Relaxed surfaces of Rh2TiSn (I4/mmm)

Miller indices refer to the conventional cell with roughly a = 4.1 Å, c = 7.3 Å. A slab's termination, or an adsorbate's site, needn't be the most stable one. Unless it was free, the lattice is the bulk crystal's, which may come from another functional.

A (112) slab (8 Rh, 4 Sn and 4 Ti atoms), relaxed in RPBE:
16
Lattice="4.741 0 0 0 5.91 0 0 0 21.6324" pbc="T T F"
Sn 0.313 2.955 7.059
Ti 0.337 0 7.546
Rh 2.692 1.507 7.505
Rh 2.692 4.403 7.505
Rh 0.442 1.502 9.587
Ti 2.92 2.955 9.556
Rh 0.442 4.408 9.587
Sn 2.831 0 9.728
Sn 1.125 2.955 11.905
Rh 3.514 1.453 12.046
Rh 3.514 4.457 12.046
Ti 1.036 0 12.076
Rh 1.264 1.448 14.127
Ti 3.62 2.955 14.086
Rh 1.264 4.462 14.127
Sn 3.644 0 14.573

A (112) slab with CO added as an adsorbate (1 C, 1 O, 16 Rh, 8 Sn and 8 Ti atoms), relaxed in RPBE with the first 16 atoms held:
34
Lattice="4.741 5.91 0 -4.741 5.91 0 0 0 21.6324" pbc="T T F"
Sn 0.313 2.955 5.809
Sn 0.313 8.865 5.809
Rh -2.049 4.403 6.255
Rh 2.692 4.403 6.255
Ti -4.404 5.91 6.296
Ti 0.337 5.91 6.296
Rh -2.049 7.417 6.255
Rh 2.692 7.417 6.255
Rh 0.442 1.502 8.337
Ti -1.821 2.955 8.306
Rh 0.442 4.408 8.337
Rh 0.442 7.412 8.337
Ti -1.821 8.865 8.306
Rh 0.442 10.318 8.337
Sn -1.91 5.91 8.478
Sn 2.831 5.91 8.478
Sn 1.118 8.866 10.637
Sn 1.123 2.986 10.678
Rh -1.233 4.443 10.774
Rh 3.485 4.447 10.83
Ti -3.716 5.914 10.802
Ti 1.03 5.918 10.802
Rh -1.234 7.371 10.784
Rh 3.525 7.368 10.788
Ti -1.098 2.929 12.844
Rh -3.411 4.424 12.862
Rh -3.425 7.306 12.857
Rh 1.337 7.324 12.85
Ti -1.019 8.828 12.872
Rh 1.424 4.296 13.162
Sn -1.03 5.896 13.258
Sn 3.725 5.91 13.306
C 1.376 3.731 14.954
O 1.339 3.439 16.082

A (112) slab with CO added as an adsorbate (1 C, 1 O, 16 Rh, 8 Sn and 8 Ti atoms), relaxed in RPBE with the first 16 atoms held:
34
Lattice="4.741 5.91 0 -4.741 5.91 0 0 0 21.6324" pbc="T T F"
Sn 0.313 2.955 5.809
Sn 0.313 8.865 5.809
Rh -2.049 4.403 6.255
Rh 2.692 4.403 6.255
Ti -4.404 5.91 6.296
Ti 0.337 5.91 6.296
Rh -2.049 7.417 6.255
Rh 2.692 7.417 6.255
Rh 0.442 1.502 8.337
Ti -1.821 2.955 8.306
Rh 0.442 4.408 8.337
Rh 0.442 7.412 8.337
Ti -1.821 8.865 8.306
Rh 0.442 10.318 8.337
Sn -1.91 5.91 8.478
Sn 2.831 5.91 8.478
Sn 1.128 8.865 10.637
Sn 1.128 2.955 10.678
Rh 3.493 4.445 10.814
Rh -1.21 4.452 10.789
Ti -3.738 5.888 10.76
Ti 1.003 5.932 10.76
Rh -1.248 7.375 10.814
Rh 3.531 7.368 10.789
Rh -3.405 4.489 12.844
Rh 1.336 7.331 12.844
Ti -1.11 2.955 12.857
Ti -0.989 8.865 12.892
Rh 1.362 4.366 13.016
Rh -3.379 7.454 13.016
Sn -1.021 5.904 13.301
Sn 3.72 5.916 13.301
C 1.281 2.955 14.528
O 1.23 2.955 15.712

A (112) slab with CO added as an adsorbate (1 C, 1 O, 16 Rh, 8 Sn and 8 Ti atoms), relaxed in RPBE with the first 16 atoms held:
34
Lattice="4.741 5.91 0 -4.741 5.91 0 0 0 21.6324" pbc="T T F"
Sn 0.313 2.955 5.809
Sn 0.313 8.865 5.809
Rh -2.049 4.403 6.255
Rh 2.692 4.403 6.255
Ti -4.404 5.91 6.296
Ti 0.337 5.91 6.296
Rh -2.049 7.417 6.255
Rh 2.692 7.417 6.255
Rh 0.442 1.502 8.337
Ti -1.821 2.955 8.306
Rh 0.442 4.408 8.337
Rh 0.442 7.412 8.337
Ti -1.821 8.865 8.306
Rh 0.442 10.318 8.337
Sn -1.91 5.91 8.478
Sn 2.831 5.91 8.478
Sn 1.14 2.955 10.657
Sn 1.089 8.865 10.659
Rh -1.241 4.437 10.786
Rh 3.508 4.469 10.77
Ti -3.731 5.91 10.796
Ti 1.01 5.909 10.796
Rh -1.233 7.35 10.77
Rh 3.5 7.382 10.786
Ti -1.06 2.955 12.846
Rh -3.43 4.422 12.916
Rh 1.279 4.483 12.864
Rh -3.461 7.336 12.864
Rh 1.311 7.398 12.917
Ti -1.121 8.865 12.95
Sn -1.086 5.902 13.266
Sn 3.655 5.918 13.266
C 0.387 8.864 14.437
O 0.922 8.865 15.501

A (112) slab (16 Rh, 8 Sn and 8 Ti atoms), relaxed in RPBE with the first 16 atoms held:
32
Lattice="4.741 5.91 0 -4.741 5.91 0 0 0 21.6324" pbc="T T F"
Sn 0.313 2.955 5.809
Sn 0.313 8.865 5.809
Rh -2.049 4.403 6.255
Rh 2.692 4.403 6.255
Ti -4.404 5.91 6.296
Ti 0.337 5.91 6.296
Rh -2.049 7.417 6.255
Rh 2.692 7.417 6.255
Rh 0.442 1.502 8.337
Ti -1.821 2.955 8.306
Rh 0.442 4.408 8.337
Rh 0.442 7.412 8.337
Ti -1.821 8.865 8.306
Rh 0.442 10.318 8.337
Sn -1.91 5.91 8.478
Sn 2.831 5.91 8.478
Sn 1.132 2.954 10.654
Sn 1.132 8.863 10.654
Rh -1.219 4.456 10.795
Rh 3.521 4.456 10.795
Ti -3.698 5.909 10.827
Ti 1.042 5.909 10.828
Rh -1.221 7.362 10.795
Rh 3.521 7.362 10.795
Ti -1.106 2.954 12.837
Ti -1.103 8.864 12.835
Rh -3.464 4.459 12.877
Rh 1.278 4.46 12.876
Rh -3.462 7.357 12.877
Rh 1.278 7.357 12.878
Sn -1.084 5.908 13.32
Sn 3.658 5.908 13.32
